Relaxed structures: Fm-3m BaO(100) on Fm-3m Ba2MgWO6(100)

2 cells of BaO(100) on 1 of Ba2MgWO6(100), with [010] along [011]; the film is strained by +3.5% and +3.5% in the plane and −1.9% along its normal. The learned potential PET-MAD placed the film on the substrate, for up to three pairs of terminations. DFT then relaxed up to 6 Å on each side of the interface, with the rest of the substrate held and the rest of the film rigid, and the same atoms of each slab alone.

The strained slab of Fm-3m BaO(100) alone (14 Ba and 14 O atoms), relaxed in r2SCAN+rVV10:
28
Lattice="5.7104 0 0 0 5.7104 0 0 0 30.24" pbc="T T F"
Ba 2.91 0.046 7.06
Ba 0.055 2.901 7.06
O 2.699 2.688 7.174
O 5.553 5.543 7.174
O 0.006 2.854 9.649
O 2.863 5.709 9.649
Ba 0.048 0.035 9.708
Ba 2.903 2.89 9.709
O 0.018 0.008 12.42
Ba 2.874 0.008 12.42
Ba 0.018 2.863 12.42
O 2.874 2.863 12.42
Ba 0.018 0.008 15.125
O 2.874 0.008 15.125
O 0.018 2.863 15.125
Ba 2.874 2.863 15.125
O 0.018 0.008 17.83
Ba 2.874 0.008 17.83
Ba 0.018 2.863 17.83
O 2.874 2.863 17.83
Ba 0.022 0.012 20.554
O 2.854 0.001 20.61
Ba 2.878 2.867 20.554
O 5.709 2.857 20.61
O 2.865 2.84 23.097
O 0.01 5.695 23.097
Ba 2.87 0.005 23.207
Ba 0.015 2.86 23.207

The interface (24 Ba, 5 Mg, 44 O and 5 W atoms), relaxed in r2SCAN+rVV10:
78
Lattice="5.7104 0 0 0 5.7104 0 0 0 50.4" pbc="T T F"
O 1.333 1.329 6.677
O 4.382 1.331 6.684
Mg 2.857 2.856 6.695
O 1.334 4.377 6.683
O 4.381 4.378 6.681
W 0.002 5.709 6.858
Ba 2.858 0.002 8.637
Ba 0.002 2.855 8.64
O 0.004 5.709 8.688
O 2.855 2.853 8.78
O 1.493 1.492 10.721
O 4.216 1.49 10.722
W 2.855 2.855 10.715
O 1.493 4.217 10.722
O 4.219 4.215 10.72
Mg 5.71 5.71 10.77
Ba 2.855 0 12.74
Ba 0 2.855 12.74
O 2.855 2.855 12.651
O 0 0 12.828
W 0 0 14.758
O 1.365 1.365 14.758
O 4.346 1.365 14.758
Mg 2.855 2.855 14.758
O 1.365 4.346 14.758
O 4.346 4.346 14.758
O 0 0 16.689
Ba 2.855 0 16.777
Ba 0 2.855 16.777
O 2.855 2.855 16.866
Mg 0 0 18.796
O 1.49 1.49 18.796
O 4.22 1.49 18.796
W 2.855 2.855 18.796
O 1.49 4.22 18.796
O 4.22 4.22 18.796
O 2.855 2.855 20.723
Ba 2.855 0 20.809
Ba 0 2.855 20.809
O 0 0.001 20.903
W 0 0 22.826
O 1.357 1.358 22.836
O 4.354 1.359 22.835
O 1.358 4.354 22.836
O 4.353 4.354 22.835
Mg 2.855 2.856 22.924
Ba 2.854 0.001 24.804
O 5.709 -0.001 24.794
Ba 0.001 2.856 24.804
O 2.855 2.856 24.984
O 5.697 2.821 27.533
Ba 2.863 2.864 27.528
O 2.815 5.703 27.534
Ba 0.015 0.017 27.567
Ba 2.866 0.016 30.235
Ba 0.016 2.869 30.235
O 5.695 5.697 30.198
O 2.829 2.833 30.281
Ba 0.005 0.007 32.935
O 2.86 0.007 32.935
O 0.005 2.862 32.935
Ba 2.86 2.862 32.935
O 0.005 0.007 35.64
Ba 2.86 0.007 35.64
Ba 0.005 2.862 35.64
O 2.86 2.862 35.64
Ba 0.005 0.007 38.345
O 2.86 0.007 38.345
O 0.005 2.862 38.345
Ba 2.86 2.862 38.345
Ba 2.864 0.011 41.069
O 5.695 0 41.125
Ba 0.008 2.866 41.069
O 2.84 2.855 41.125
O 5.706 2.838 43.612
O 2.851 5.693 43.612
Ba 0.001 0.004 43.722
Ba 2.856 2.859 43.722
